Relaxed structures from a DFT study of TaCl5 adsorbed on dried amorphous SiO2, with strained, exposed Si and 1.4 free OH per nm²

They can include metastable forms and reference structures, such as a clean host or a free molecule. Learned potentials proposed many of the starting structures, and made any amorphous part.

A slab (Cl5H8O58Si29Ta), relaxed in r2SCAN+rVV10 with the first 34 atoms held:
101
Lattice="12.0481 0 0 -0.1842 12.0409 0 0 0 31" pbc="T T F"
H 6.495 8.504 5
H 1.397 2.37 5.221
H 5.891 4.253 5.189
H 11.44 11.547 5.236
O 0.269 11.591 5.618
O 0.771 2.226 5.933
O 8.161 3.645 6.092
H 10.633 4.226 6.212
Si 6.606 3.958 6.436
Si 6.571 8.685 6.449
Si 0.771 0.764 6.654
O 7.192 10.182 6.744
H 2.94 4.14 6.884
Si 9.444 3.98 7.027
O 5.941 2.668 7.147
O 7.549 7.546 7.092
O 5.076 8.57 7.086
O 2.237 0.405 7.21
O 6.488 5.182 7.481
O 9.145 0.083 7.704
O 11.695 0.874 7.784
O 9.067 5.368 7.81
O 3.884 10.753 7.875
O 9.703 2.679 7.951
Si 7.654 6.183 7.968
Si 7.948 10.878 8
Si 3.326 0.06 8.346
Si 10.2 1.178 8.301
Si 4.285 9.267 8.312
O 8.806 9.659 8.647
O 2.967 8.441 8.835
O 6.863 11.426 9.101
O 5.329 9.28 9.562
O 2.308 11.819 9.685
Si 2.978 4.292 8.353
O 3.075 5.883 8.52
O 4.486 1.139 8.65
Si 5.34 2.504 8.634
O 4.332 3.694 9.007
O 1.74 3.639 9.196
O 6.593 2.641 9.646
O 7.396 6.401 9.555
Si 2.865 7.039 9.598
O 10.456 1.071 9.87
O 1.4 6.804 10.253
Si 9.111 9.528 10.276
O 9.167 3.242 10.543
O 4.096 7.12 10.664
O 10.527 10.167 10.724
Si 7.066 11.621 10.683
Si 7.73 2.518 10.762
Si 1.364 3.321 10.755
O 9.015 7.998 10.785
O 8.109 0.938 10.872
Si 10.452 2.292 10.923
O 11.806 3.152 10.877
Si 7.742 7.008 11.015
Si 5.048 8.417 10.955
O 7.955 10.338 11.084
Si 2.028 0.295 11.161
O 2.092 1.934 11.215
O 6.455 7.868 11.528
O 0.311 11.914 11.499
O 5.786 11.917 11.642
O 1.763 4.636 11.658
Si 1.193 6.176 11.736
O 4.313 9.384 12.013
Si 11.334 10.761 12.01
O 7.215 2.982 12.194
O 8.081 5.909 12.158
O 10.211 1.593 12.339
O 11.725 6.133 12.316
O 2.823 11.637 12.253
O 0.217 9.557 12.566
O 1.932 7.311 12.663
Si 3.605 10.434 13.022
O 10.247 11.325 13.138
Si 9.321 0.517 13.224
Si 6.253 0.074 13.276
O 7.685 11.704 13.319
Si 1.198 8.576 13.413
Cl 4.465 4.757 13.474
Si 7.524 2.648 13.755
Si 8.273 5.679 13.774
Si 11.425 6.337 13.924
O 2.466 9.556 13.865
O 4.85 11.165 13.865
O 6.245 1.572 13.981
O 9.83 6.088 14.121
O 8.806 1.737 14.241
O 7.863 4.161 14.286
H 7.188 7.545 14.376
O 0.089 7.771 14.358
Cl 2.297 2.647 14.534
O 7.275 6.624 14.626
O 0.202 5.235 14.798
H 11.863 4.362 14.905
Ta 3.437 4.382 15.522
Cl 3.165 6.635 15.747
Cl 5.328 3.708 16.525
Cl 2.138 4.061 17.412

A slab (Cl5H8O58Si29Ta), relaxed in r2SCAN+rVV10 with the first 34 atoms held:
101
Lattice="12.0481 0 0 -0.1842 12.0409 0 0 0 31" pbc="T T F"
H 6.495 8.504 5
H 1.397 2.37 5.221
H 5.891 4.253 5.189
H 11.44 11.547 5.236
O 0.269 11.591 5.618
O 0.771 2.226 5.933
O 8.161 3.645 6.092
H 10.633 4.226 6.212
Si 6.606 3.958 6.436
Si 6.571 8.685 6.449
Si 0.771 0.764 6.654
O 7.192 10.182 6.744
H 2.94 4.14 6.884
Si 9.444 3.98 7.027
O 5.941 2.668 7.147
O 7.549 7.546 7.092
O 5.076 8.57 7.086
O 2.237 0.405 7.21
O 6.488 5.182 7.481
O 9.145 0.083 7.704
O 11.695 0.874 7.784
O 9.067 5.368 7.81
O 3.884 10.753 7.875
O 9.703 2.679 7.951
Si 7.654 6.183 7.968
Si 7.948 10.878 8
Si 3.326 0.06 8.346
Si 10.2 1.178 8.301
Si 4.285 9.267 8.312
O 8.806 9.659 8.647
O 2.967 8.441 8.835
O 6.863 11.426 9.101
O 5.329 9.28 9.562
O 2.308 11.819 9.685
Si 2.928 4.281 8.345
O 2.958 5.879 8.461
O 4.483 1.157 8.656
Si 5.334 2.535 8.668
O 4.305 3.725 8.984
O 1.709 3.606 9.207
O 7.373 6.438 9.533
Si 2.85 7.019 9.571
O 6.47 2.72 9.845
O 10.384 1.07 9.881
O 1.417 6.803 10.299
Si 9.168 9.556 10.258
O 4.158 7.012 10.549
O 9.07 3.245 10.613
O 9.041 8.028 10.739
O 10.6 10.158 10.693
Si 7.064 11.585 10.672
Si 1.327 3.29 10.768
O 7.974 0.956 10.924
Si 10.375 2.293 10.934
Si 7.64 2.536 10.95
O 11.759 3.112 10.89
Si 5.03 8.352 10.9
Si 7.753 7.072 10.962
O 8.057 10.393 11.095
Si 2.051 0.265 11.179
O 2.073 1.91 11.229
O 6.455 7.893 11.507
O 5.734 11.665 11.578
O 0.338 11.887 11.557
O 1.726 4.605 11.668
Si 1.224 6.166 11.784
O 4.127 9.222 11.897
O 8.161 5.955 12.048
Si 11.354 10.722 12.024
O 2.877 11.572 12.227
O 10.089 1.586 12.345
O 11.783 6.168 12.425
O 7.358 2.863 12.534
O 0.213 9.501 12.583
O 1.994 7.295 12.69
Si 3.587 10.296 12.969
O 10.214 11.287 13.114
Si 5.944 11.882 13.199
Si 9.296 0.469 13.266
Cl 4.469 4.001 13.266
Si 1.249 8.564 13.433
O 7.589 11.803 13.364
Si 8.577 5.878 13.617
O 5.514 1.242 13.736
O 4.911 10.773 13.813
Si 8.182 2.962 13.942
O 9.055 4.32 13.902
O 2.469 9.543 13.898
Si 11.431 6.52 14.002
O 9.836 6.81 13.998
H 6.458 6.077 14.347
O 8.973 1.626 14.431
Cl 2.314 1.582 14.486
O 0.258 7.813 14.489
O 7.357 6.34 14.559
Ta 4.414 2.309 14.892
H 11.291 4.514 14.953
O 11.835 5.305 14.984
Cl 6.882 3.306 15.534
Cl 3.871 3.911 16.484
Cl 4.885 0.807 16.598

A slab (Cl5H8O58Si29Ta), relaxed in r2SCAN+rVV10 with the first 34 atoms held:
101
Lattice="12.0481 0 0 -0.1842 12.0409 0 0 0 31" pbc="T T F"
H 6.495 8.504 5
H 1.397 2.37 5.221
H 5.891 4.253 5.189
H 11.44 11.547 5.236
O 0.269 11.591 5.618
O 0.771 2.226 5.933
O 8.161 3.645 6.092
H 10.633 4.226 6.212
Si 6.606 3.958 6.436
Si 6.571 8.685 6.449
Si 0.771 0.764 6.654
O 7.192 10.182 6.744
H 2.94 4.14 6.884
Si 9.444 3.98 7.027
O 5.941 2.668 7.147
O 7.549 7.546 7.092
O 5.076 8.57 7.086
O 2.237 0.405 7.21
O 6.488 5.182 7.481
O 9.145 0.083 7.704
O 11.695 0.874 7.784
O 9.067 5.368 7.81
O 3.884 10.753 7.875
O 9.703 2.679 7.951
Si 7.654 6.183 7.968
Si 7.948 10.878 8
Si 3.326 0.06 8.346
Si 10.2 1.178 8.301
Si 4.285 9.267 8.312
O 8.806 9.659 8.647
O 2.967 8.441 8.835
O 6.863 11.426 9.101
O 5.329 9.28 9.562
O 2.308 11.819 9.685
Si 2.928 4.281 8.345
O 2.959 5.88 8.461
O 4.482 1.157 8.656
Si 5.333 2.535 8.668
O 4.304 3.725 8.984
O 1.708 3.609 9.206
O 7.372 6.438 9.533
Si 2.85 7.019 9.571
O 6.469 2.72 9.845
O 10.385 1.071 9.881
O 1.416 6.802 10.297
Si 9.167 9.556 10.258
O 9.07 3.245 10.612
O 4.157 7.013 10.55
O 9.041 8.028 10.74
O 10.599 10.159 10.692
Si 7.064 11.585 10.672
Si 1.326 3.292 10.767
O 7.974 0.956 10.923
Si 10.375 2.295 10.933
Si 7.64 2.537 10.949
O 11.758 3.113 10.889
Si 5.029 8.352 10.901
Si 7.752 7.072 10.963
O 8.056 10.393 11.095
Si 2.05 0.266 11.178
O 2.073 1.911 11.227
O 6.455 7.893 11.507
O 5.733 11.668 11.577
O 0.337 11.888 11.556
O 1.725 4.605 11.668
Si 1.224 6.167 11.784
O 4.128 9.224 11.897
O 8.16 5.955 12.048
Si 11.353 10.723 12.023
O 2.876 11.573 12.228
O 10.088 1.588 12.345
O 11.782 6.169 12.425
O 7.36 2.862 12.534
O 0.212 9.503 12.583
O 1.992 7.297 12.689
Si 3.587 10.298 12.969
O 10.212 11.288 13.113
Si 5.942 11.886 13.197
Si 9.296 0.47 13.265
Cl 4.481 4.014 13.256
Si 1.248 8.565 13.433
O 7.587 11.807 13.363
Si 8.576 5.879 13.617
O 5.509 1.247 13.731
O 4.91 10.777 13.813
Si 8.183 2.962 13.943
O 9.054 4.32 13.903
O 2.468 9.544 13.897
Si 11.43 6.521 14.001
O 9.835 6.811 13.997
H 6.456 6.076 14.345
O 8.975 1.626 14.432
Cl 2.307 1.608 14.47
O 0.257 7.814 14.488
O 7.355 6.34 14.558
Ta 4.411 2.321 14.883
H 11.29 4.516 14.954
O 11.834 5.306 14.984
Cl 6.882 3.302 15.534
Cl 3.872 3.929 16.47
Cl 4.864 0.819 16.591
